Relaxed structures: V3Cr3Ge2

In V3Cr3Ge2, every V atom was replaced by Nb, Mo or Ta. Each began in the structure of V3Cr3Ge2, and the atoms and the lattice relaxed within its symmetry.

V3Cr3Ge2 (R32), relaxed in PBEsol (GPAW):
{"group": "R32", "cell": {"a": 6.527, "c": 8.003}, "sites": [["Cr", "9e", 0, 0.2499, 0.5], ["Ge", "6c", 0, 0, 0.2509], ["V", "9d", 0, 0.7499, 0]]}

Nb3Cr3Ge2 (R32), relaxed in r2SCAN (VASP):
{"group": "R32", "cell": {"a": 6.881, "c": 8.442}, "sites": [["Cr", "9e", 0, 0.2508, 0.5], ["Ge", "6c", 0, 0, 0.2576], ["Nb", "9d", 0, 0.7496, 0]]}

Ta3Cr3Ge2 (R32), relaxed in PBEsol (GPAW):
{"group": "R32", "cell": {"a": 6.854, "c": 8.411}, "sites": [["Cr", "9e", 0, 0.2521, 0.5], ["Ge", "6c", 0, 0, 0.2581], ["Ta", "9d", 0, 0.7504, 0]]}

Nb3Cr3Ge2 (R32), held on the lattice of V3Cr3Ge2, relaxed in r2SCAN (VASP):
{"group": "R32", "cell": {"a": 6.545, "c": 8.032}, "sites": [["Cr", "9e", 0, 0.2502, 0.5], ["Ge", "6c", 0, 0, 0.2592], ["Nb", "9d", 0, 0.7496, 0]]}

Nb3Cr3Ge2 (R32), held on the lattice of V3Cr3Ge2, relaxed in PBEsol (GPAW):
{"group": "R32", "cell": {"a": 6.527, "c": 8.003}, "sites": [["Cr", "9e", 0, 0.2501, 0.5], ["Ge", "6c", 0, 0, 0.2592], ["Nb", "9d", 0, 0.7497, 0]]}
